Relaxed structures from a DFT study of these cases:
- B on Si's site in NiSi (Pnma)
- interstitial B in NiSi (Pnma)
- off-center B on Ni's site in NiSi (Pnma)

They can include metastable forms and reference structures, such as a clean host or a free molecule. Learned potentials proposed many of the starting structures, and made any amorphous part.

A periodic cell (BNi96Si96), relaxed in r2SCAN:
193
Lattice="-10.2237 10.0283 0 10.2237 10.0283 0 0 -10.0283 -11.1466" pbc="T T T"
Si 0.909 -5.853 -10.685
Si -4.197 -2.509 -10.681
Si 0.911 -2.507 -10.683
Si 6.024 -2.502 -10.697
Si -9.288 0.838 -10.66
Si -4.197 0.838 -10.681
Si 0.911 0.836 -10.683
Si 6.024 0.83 -10.697
Si -4.189 4.188 -10.682
Si 0.909 4.181 -10.685
Si 6.034 4.169 -10.682
Si 0.936 7.518 -10.66
Ni -2.595 -4.182 -10.096
Ni 2.509 -4.178 -10.093
Ni -7.686 -0.836 -10.08
Ni -2.596 -0.836 -10.09
Ni 2.513 -0.836 -10.096
Ni 7.607 -0.836 -10.057
Ni -7.703 2.51 -10.097
Ni -2.595 2.511 -10.096
Ni 2.509 2.507 -10.093
Ni 7.633 2.485 -10.103
Ni 2.521 5.847 -10.097
Ni -2.59 5.872 -10.103
Ni -0.041 -7.525 -9.418
Ni -0.042 -4.184 -9.414
Ni -5.145 -0.836 -9.411
Ni -0.043 -0.836 -9.412
Ni 5.068 -0.836 -9.419
Ni -5.148 2.514 -9.416
Ni -0.042 2.512 -9.414
Ni 5.073 2.497 -9.418
Ni 5.076 5.843 -9.416
Ni -5.151 5.86 -9.418
Ni -0.041 5.854 -9.418
Ni -0.011 9.193 -9.339
Si -1.646 -5.861 -8.833
Si -1.643 -2.511 -8.828
Si 3.462 -2.505 -8.823
Si -6.742 0.843 -8.821
Si -1.643 0.839 -8.828
Si 3.462 0.834 -8.823
Si 8.579 0.838 -8.794
Si -6.753 4.184 -8.828
Si -1.646 4.189 -8.833
Si 3.47 4.173 -8.828
Si -1.645 7.519 -8.794
Si 3.481 7.514 -8.821
Si 1.637 -4.178 -7.896
Si -3.465 -0.836 -7.89
Si 1.637 -0.836 -7.899
Si -8.579 2.508 -7.903
Si -3.467 2.519 -7.901
Si 1.637 2.507 -7.896
Si 6.748 2.495 -7.9
Si 1.645 5.849 -7.903
Si 6.756 5.838 -7.901
Si -3.476 5.862 -7.9
Si -3.483 9.193 -7.876
Si 1.68 9.193 -7.865
Ni 0.039 -5.866 -7.32
Ni 0.032 -2.506 -7.303
Ni -5.063 0.845 -7.308
Ni 0.032 0.835 -7.303
Ni 5.142 0.834 -7.305
Ni -5.075 4.188 -7.311
Ni 0.039 4.194 -7.32
Ni 5.149 4.169 -7.311
Ni -5.082 7.523 -7.305
Ni 0.049 7.524 -7.297
Ni 5.161 7.512 -7.308
Ni 0.049 10.862 -7.297
Ni -2.517 -2.52 -6.627
Ni 2.585 -2.504 -6.626
Ni -2.517 0.848 -6.627
Ni 2.585 0.833 -6.626
Ni -7.626 4.18 -6.633
Ni -2.522 4.198 -6.637
Ni 2.598 4.177 -6.633
Ni 7.702 4.159 -6.637
Ni -2.52 7.521 -6.614
Ni 2.605 7.504 -6.622
Ni -2.52 10.864 -6.614
Ni 2.605 10.881 -6.622
Si -0.915 -4.2 -6.062
Si -0.915 2.529 -6.062
Si 4.194 9.193 -6.063
Si -0.933 -0.836 -6.047
Si 4.191 -0.836 -6.034
Si -6.019 2.516 -6.037
Si 4.188 2.501 -6.037
Si 4.205 5.841 -6.037
Si -6.036 5.856 -6.037
Si -0.912 5.858 -6.034
Si -0.912 9.193 -6.031
Si -0.912 12.528 -6.034
Si 0.903 -2.513 -5.11
Si -4.197 0.842 -5.112
Si 0.903 0.842 -5.11
Si -4.212 4.2 -5.12
Si 0.915 4.192 -5.128
Si 6.012 4.157 -5.12
Si -4.205 7.523 -5.107
Si 0.923 7.521 -5.105
Si 6.027 7.515 -5.112
Si -4.205 10.862 -5.107
Si 0.923 10.864 -5.105
Si 0.915 14.193 -5.128
Ni -2.614 2.564 -4.552
Ni 7.61 5.793 -4.552
Ni -2.588 -0.836 -4.484
Ni 2.505 -0.836 -4.524
Ni 2.513 2.507 -4.516
Ni 2.517 5.837 -4.523
Ni -7.711 5.85 -4.516
Ni -2.598 5.859 -4.52
Ni -2.595 9.193 -4.517
Ni 2.525 9.193 -4.524
Ni -2.598 12.526 -4.52
Ni 2.517 12.548 -4.523
Ni 5.048 9.193 -3.875
Ni -0.069 -0.836 -3.814
Ni -5.155 2.519 -3.844
Ni -0.023 2.538 -3.85
Ni 5.069 2.505 -3.835
Ni 5.069 5.838 -3.844
Ni -5.154 5.852 -3.835
Ni -0.036 5.855 -3.838
Ni -5.149 9.193 -3.838
Ni -0.036 9.193 -3.838
Ni -0.036 12.53 -3.838
Ni -0.023 15.847 -3.85
Si -1.617 0.98 -3.352
Si 8.607 7.377 -3.352
Si 3.473 0.84 -3.25
Si -6.751 7.517 -3.25
Si 3.454 7.508 -3.259
Si 3.454 10.878 -3.259
Si -6.757 4.185 -3.246
Si -1.641 4.203 -3.244
Si 3.467 4.172 -3.246
Si -1.64 7.524 -3.248
Si -1.64 10.861 -3.248
Si -1.641 14.183 -3.244
Si -3.464 2.502 -2.324
Si 1.628 2.491 -2.312
Si 1.643 5.846 -2.322
Si -3.469 5.851 -2.319
Si 6.76 5.854 -2.324
Si -8.52 9.193 -2.342
Si -3.47 9.193 -2.321
Si 1.643 9.193 -2.324
Si 6.573 9.193 -2.296
B 8.696 9.193 -2.3
Si -3.469 12.534 -2.319
Si 1.643 12.54 -2.322
Si 1.628 15.895 -2.312
Ni 0.001 0.752 -1.729
Ni -5.072 4.173 -1.732
Ni 0.042 4.181 -1.731
Ni 5.152 4.184 -1.732
Ni -5.067 7.519 -1.732
Ni 0.04 7.523 -1.732
Ni 5.137 7.487 -1.741
Ni -5.067 10.866 -1.732
Ni 0.04 10.863 -1.732
Ni 5.137 10.898 -1.741
Ni 0.042 14.204 -1.731
Ni 0.001 17.633 -1.729
Ni -2.513 4.175 -1.055
Ni 2.592 4.169 -1.052
Ni -2.516 7.524 -1.051
Ni 2.594 7.521 -1.057
Ni 7.728 7.6 -1.086
Ni 7.728 10.785 -1.086
Ni -2.516 10.861 -1.051
Ni 2.594 10.865 -1.057
Ni -2.513 14.211 -1.055
Ni 2.592 14.216 -1.052
Ni -7.628 7.523 -1.049
Ni -7.628 10.862 -1.049
Si -0.916 2.494 -0.477
Si -6.018 5.848 -0.465
Si 4.186 5.838 -0.455
Si -0.916 5.851 -0.465
Si -6.017 9.193 -0.463
Si -0.914 9.193 -0.46
Si 4.191 9.193 -0.47
Si -6.018 12.537 -0.465
Si -0.916 12.534 -0.465
Si 4.186 12.547 -0.455
Si -0.916 15.892 -0.477
Si 9.373 9.193 -0.261

A periodic cell (BNi95Si96), relaxed in r2SCAN:
192
Lattice="-10.2237 10.0283 0 10.2237 10.0283 0 0 -10.0283 -11.1466" pbc="T T T"
Si 5.957 -2.507 -10.783
Si 0.901 -5.855 -10.677
Si -4.197 -2.507 -10.675
Si 0.888 -2.507 -10.66
Si -9.308 0.826 -10.688
Si -4.198 0.846 -10.68
Si 0.901 0.841 -10.677
Si 6.03 0.833 -10.682
Si -4.194 4.181 -10.682
Si 0.915 4.189 -10.688
Si 6.026 4.168 -10.68
Si 0.92 7.521 -10.691
Ni -2.602 -4.185 -10.088
Ni 2.494 -4.188 -10.069
Ni 7.607 -0.86 -10.119
Ni -7.698 -0.84 -10.092
Ni -2.602 -0.83 -10.088
Ni 2.494 -0.826 -10.069
Ni -7.713 2.512 -10.093
Ni -2.591 2.52 -10.096
Ni 2.51 2.503 -10.093
Ni 7.633 2.494 -10.096
Ni -2.616 5.874 -10.119
Ni 2.525 5.854 -10.092
Ni -0.043 -7.538 -9.415
Ni -0.049 -4.182 -9.405
Ni -5.147 -0.829 -9.414
Ni -0.049 -0.832 -9.405
Ni 5.064 -0.84 -9.403
Ni -5.153 2.522 -9.416
Ni -0.043 2.524 -9.415
Ni 5.071 2.492 -9.416
Ni 5.076 5.843 -9.414
Ni -5.159 5.855 -9.403
Ni -0.036 5.86 -9.415
Ni -0.036 9.182 -9.415
Si -1.641 -5.861 -8.831
Si -1.654 -2.507 -8.817
Si 3.459 -2.507 -8.816
Si -6.757 0.842 -8.835
Si -1.641 0.846 -8.831
Si 3.462 0.837 -8.808
Si 8.585 0.81 -8.832
Si -6.761 4.177 -8.808
Si -1.639 4.204 -8.832
Si 3.467 4.172 -8.835
Si -1.641 7.521 -8.822
Si 3.482 7.521 -8.819
Si 1.625 -4.179 -7.88
Si -3.472 -0.827 -7.889
Si 1.625 -0.835 -7.88
Si -8.589 2.502 -7.893
Si -3.465 2.528 -7.904
Si 1.635 2.512 -7.893
Si 6.759 2.486 -7.904
Si 6.752 5.841 -7.889
Si -3.468 5.862 -7.908
Si 1.652 5.857 -7.898
Si -3.468 9.18 -7.908
Si 1.652 9.185 -7.898
Ni 0.033 -5.859 -7.303
Ni 0.026 -2.507 -7.3
Ni 0.033 0.845 -7.303
Ni 5.151 0.823 -7.306
Ni -5.07 0.863 -7.339
Ni -5.073 4.191 -7.306
Ni 0.046 4.198 -7.303
Ni 5.153 4.151 -7.339
Ni -5.078 7.521 -7.303
Ni 0.048 7.521 -7.305
Ni 5.157 7.521 -7.295
Ni 0.046 10.845 -7.303
Ni -2.535 -2.507 -6.614
Ni 2.584 -2.507 -6.62
Ni 2.585 0.832 -6.62
Ni -2.502 0.857 -6.643
Ni -7.639 4.182 -6.62
Ni -2.511 4.2 -6.633
Ni 2.598 4.185 -6.63
Ni 7.722 4.157 -6.643
Ni -2.513 7.521 -6.623
Ni 2.621 7.521 -6.619
Ni -2.511 10.843 -6.633
Ni 2.598 10.857 -6.63
Si 4.213 5.825 -6.057
Si 4.213 9.218 -6.057
Si -0.929 -4.181 -6.037
Si -0.929 -0.833 -6.037
Si 4.194 -0.839 -6.032
Si -6.036 2.518 -6.046
Si -0.903 2.528 -6.039
Si 4.188 2.496 -6.046
Si -6.03 5.853 -6.032
Si -0.903 5.859 -6.023
Si -0.903 9.184 -6.023
Si -0.903 12.515 -6.039
Si -4.181 0.898 -5.166
Si 6.042 4.116 -5.166
Si 0.901 -2.507 -5.104
Si 0.902 0.833 -5.104
Si -4.196 4.187 -5.114
Si 0.946 4.204 -5.092
Si -4.197 7.521 -5.109
Si 0.932 7.521 -5.11
Si 5.996 7.521 -5.073
Si 0.946 10.838 -5.092
Si -4.196 10.856 -5.114
Si 0.902 14.21 -5.104
Ni -2.614 -0.838 -4.52
Ni 2.512 -0.837 -4.521
Ni -2.583 2.534 -4.527
Ni 2.512 2.502 -4.519
Ni -7.712 5.852 -4.521
Ni -2.591 5.857 -4.516
Ni 2.57 5.918 -4.467
Ni 7.61 5.853 -4.52
Ni 2.57 9.125 -4.467
Ni -2.591 9.186 -4.516
Ni -2.583 12.509 -4.527
Ni 2.512 12.54 -4.519
Ni 5.1 5.729 -3.905
Ni 5.1 9.314 -3.905
Ni -0.062 -0.839 -3.837
Ni -5.15 2.513 -3.845
Ni -0.038 2.517 -3.843
Ni 5.074 2.501 -3.845
Ni -5.15 5.851 -3.838
Ni -0.018 5.862 -3.83
Ni -5.15 9.191 -3.838
Ni -0.018 9.181 -3.83
Ni -0.038 12.525 -3.843
Ni -0.062 15.881 -3.837
Si -1.649 0.844 -3.256
Si 3.467 0.831 -3.252
Si -6.756 4.183 -3.252
Si 3.471 4.177 -3.252
Si -6.757 7.521 -3.252
Si 3.471 10.865 -3.252
Si -1.649 14.198 -3.256
Si -1.632 4.193 -3.244
Si -1.636 7.521 -3.238
Si 3.766 7.521 -3.164
Si 8.548 7.521 -3.24
Si -1.632 10.85 -3.244
Si -3.466 2.514 -2.33
Si 1.641 2.505 -2.326
Si 6.731 5.834 -2.326
Si -3.467 5.851 -2.321
Si 1.65 5.858 -2.312
Si -8.592 9.191 -2.327
Si -3.467 9.191 -2.321
Si 1.65 9.184 -2.312
Si 6.731 9.209 -2.326
Si -3.466 12.528 -2.33
Si 1.641 12.537 -2.326
Si 1.632 15.88 -2.327
Ni 0.038 0.837 -1.738
Ni -5.074 4.185 -1.734
Ni 0.045 4.183 -1.729
Ni 5.16 4.159 -1.733
Ni -5.074 7.521 -1.731
Ni 0.051 7.521 -1.721
Ni -5.074 10.858 -1.734
Ni 0.045 10.859 -1.729
Ni 5.16 10.883 -1.733
Ni 0.038 14.206 -1.738
Ni 0.031 17.55 -1.739
B 4.609 7.521 -1.266
Ni 2.584 4.173 -1.054
Ni -7.628 7.521 -1.057
Ni 7.707 7.521 -1.081
Ni -7.626 10.861 -1.054
Ni 2.584 10.869 -1.054
Ni 7.711 10.873 -1.055
Ni -2.512 14.197 -1.055
Ni 2.598 14.209 -1.054
Ni -2.519 4.174 -1.05
Ni -2.517 7.521 -1.046
Ni 2.552 7.521 -1.034
Ni -2.519 10.869 -1.05
Si -0.91 2.506 -0.467
Si -0.922 5.846 -0.458
Si -6.023 5.852 -0.463
Si -6.023 9.19 -0.463
Si -0.922 9.197 -0.458
Si 9.314 9.19 -0.465
Si -6.028 12.528 -0.461
Si -0.91 12.537 -0.467
Si 4.196 12.542 -0.461
Si -0.91 15.88 -0.465
Si 4.185 5.761 -0.412
Si 4.185 9.282 -0.412

A periodic cell (BNi96Si95), relaxed in r2SCAN:
192
Lattice="-10.2237 10.0283 0 10.2237 10.0283 0 0 -10.0283 -11.1466" pbc="T T T"
Si 0.915 -5.847 -10.686
Si -4.2 -2.507 -10.684
Si 0.907 -2.507 -10.68
Si 6.027 -2.507 -10.678
Si -9.308 0.838 -10.689
Si -4.197 0.838 -10.685
Si 0.915 0.833 -10.686
Si 6.031 0.83 -10.682
Si -4.192 4.185 -10.682
Si 0.916 4.176 -10.689
Si 6.026 4.176 -10.685
Si 0.92 7.521 -10.677
Ni -2.598 -4.174 -10.085
Ni 2.514 -4.179 -10.089
Ni -7.703 -0.835 -10.092
Ni -2.598 -0.84 -10.085
Ni 2.514 -0.835 -10.089
Ni 7.632 -0.836 -10.088
Ni -7.705 2.508 -10.094
Ni -2.594 2.507 -10.094
Ni 2.518 2.507 -10.094
Ni 7.63 2.507 -10.094
Ni -2.592 5.85 -10.088
Ni 2.521 5.85 -10.092
Ni -0.038 -7.519 -9.415
Ni -0.045 -4.177 -9.409
Ni -5.149 -0.832 -9.417
Ni -0.045 -0.837 -9.409
Ni 5.072 -0.836 -9.408
Ni -5.15 2.51 -9.415
Ni -0.038 2.505 -9.415
Ni 5.073 2.504 -9.415
Ni -0.036 5.845 -9.412
Ni 5.075 5.846 -9.417
Ni -5.151 5.85 -9.408
Ni -0.036 9.198 -9.412
Si -1.644 -5.849 -8.819
Si -1.662 -2.507 -8.791
Si 3.469 -2.507 -8.819
Si -6.751 0.835 -8.82
Si -1.644 0.834 -8.819
Si 3.469 0.837 -8.82
Si 8.581 0.838 -8.821
Si -6.755 4.177 -8.82
Si -1.642 4.176 -8.821
Si 3.473 4.179 -8.82
Si -1.639 7.521 -8.822
Si 3.485 7.521 -8.819
Si 1.639 -4.178 -7.892
Si -3.479 -0.835 -7.885
Si 1.639 -0.836 -7.892
Si -8.583 2.504 -7.892
Si -3.471 2.502 -7.895
Si 1.641 2.51 -7.892
Si 6.753 2.512 -7.895
Si -3.471 5.847 -7.891
Si 1.644 5.85 -7.896
Si 6.745 5.849 -7.885
Si -3.471 9.196 -7.891
Si 1.644 9.192 -7.896
Ni 0.034 -5.841 -7.3
Ni 0.028 -2.507 -7.304
Ni -5.075 0.831 -7.299
Ni 0.034 0.826 -7.3
Ni 5.15 0.844 -7.303
Ni -5.073 4.17 -7.303
Ni 0.038 4.175 -7.305
Ni 5.149 4.183 -7.299
Ni -5.072 7.521 -7.304
Ni 0.04 7.521 -7.309
Ni 5.167 7.521 -7.294
Ni 0.038 10.868 -7.305
Ni -2.61 -2.507 -6.567
Ni 2.598 -2.507 -6.625
Ni -2.526 0.829 -6.62
Ni 2.595 0.84 -6.624
Ni -7.629 4.174 -6.624
Ni -2.518 4.173 -6.624
Ni 2.603 4.189 -6.625
Ni 7.698 4.185 -6.62
Ni -2.518 7.521 -6.625
Ni 2.603 7.521 -6.63
Ni -2.518 10.869 -6.624
Ni 2.603 10.854 -6.625
Si -0.941 -4.16 -6.031
Si -0.941 -0.854 -6.031
Si 4.2 -0.831 -6.036
Si -6.022 2.496 -6.031
Si -0.919 2.5 -6.035
Si 4.202 2.518 -6.031
Si -6.024 5.845 -6.036
Si -0.915 5.849 -6.038
Si 4.24 5.892 -6.031
Si -0.915 9.193 -6.038
Si 4.24 9.151 -6.031
Si -0.919 12.542 -6.035
B 6.046 7.521 -5.218
Si 0.915 -2.507 -5.113
Si -4.202 0.778 -5.081
Si 0.915 0.834 -5.108
Si -4.199 4.169 -5.104
Si 0.914 4.181 -5.111
Si 6.022 4.236 -5.081
Si -4.198 7.521 -5.108
Si 0.917 7.521 -5.115
Si -4.199 10.874 -5.104
Si 0.914 10.862 -5.111
Si 0.915 14.208 -5.108
Ni -2.634 -0.921 -4.534
Ni 2.519 -0.833 -4.52
Ni -2.602 2.49 -4.52
Ni 2.521 2.526 -4.519
Ni -7.705 5.847 -4.52
Ni -2.597 5.847 -4.52
Ni 2.529 5.855 -4.532
Ni 7.59 5.935 -4.534
Ni -2.597 9.195 -4.52
Ni 2.529 9.187 -4.532
Ni 2.521 12.517 -4.519
Ni -2.602 12.553 -4.52
Ni 5.125 6.047 -3.914
Ni 5.125 8.995 -3.914
Ni -0.038 -0.839 -3.839
Ni -5.15 2.485 -3.841
Ni -0.043 2.502 -3.842
Ni 5.074 2.529 -3.841
Ni -5.152 5.849 -3.841
Ni -0.043 5.851 -3.843
Ni -5.152 9.194 -3.841
Ni -0.043 9.192 -3.843
Ni -0.043 12.54 -3.842
Ni -0.038 15.881 -3.839
Si -1.655 0.798 -3.276
Si 3.474 0.847 -3.256
Si -6.75 4.167 -3.256
Si -1.645 4.171 -3.256
Si 3.51 4.221 -3.272
Si -6.754 7.521 -3.252
Si -1.646 7.521 -3.251
Si 3.51 10.822 -3.272
Si -1.645 10.872 -3.256
Si -1.655 14.244 -3.276
Si 3.438 7.521 -3.232
Si 8.594 7.521 -3.231
Si -3.472 2.495 -2.327
Si 1.643 2.515 -2.33
Si -3.472 5.846 -2.323
Si 1.64 5.849 -2.332
Si 6.753 5.877 -2.336
Si -8.577 9.198 -2.324
Si -3.472 9.196 -2.323
Si 1.64 9.194 -2.332
Si 6.753 9.166 -2.336
Si -3.472 12.548 -2.327
Si 1.643 12.528 -2.33
Si 1.647 15.873 -2.324
Ni 0.033 0.833 -1.742
Ni -5.072 4.171 -1.736
Ni 0.037 4.181 -1.736
Ni 5.157 4.204 -1.737
Ni -5.073 7.521 -1.735
Ni 0.033 7.521 -1.733
Ni 5.153 7.521 -1.72
Ni 5.157 10.838 -1.737
Ni -5.072 10.871 -1.736
Ni 0.037 10.861 -1.736
Ni 0.033 14.209 -1.742
Ni 0.051 17.55 -1.727
Ni -2.518 4.172 -1.056
Ni 2.598 4.183 -1.061
Ni -7.626 7.521 -1.054
Ni -2.519 7.521 -1.053
Ni -7.626 10.872 -1.058
Ni -2.518 10.871 -1.056
Ni 2.598 10.859 -1.061
Ni 7.703 10.852 -1.066
Ni -2.521 14.219 -1.066
Ni 2.598 14.198 -1.058
Ni 2.587 7.521 -1.049
Ni 7.718 7.521 -1.037
Si -0.915 2.503 -0.47
Si -6.026 5.846 -0.467
Si -0.92 5.849 -0.46
Si 4.194 5.854 -0.455
Si -6.026 9.197 -0.467
Si -0.92 9.193 -0.46
Si 4.194 9.188 -0.455
Si 9.313 9.195 -0.461
Si -6.023 12.546 -0.468
Si -0.915 12.539 -0.47
Si 4.201 12.525 -0.468
Si -0.911 15.876 -0.461
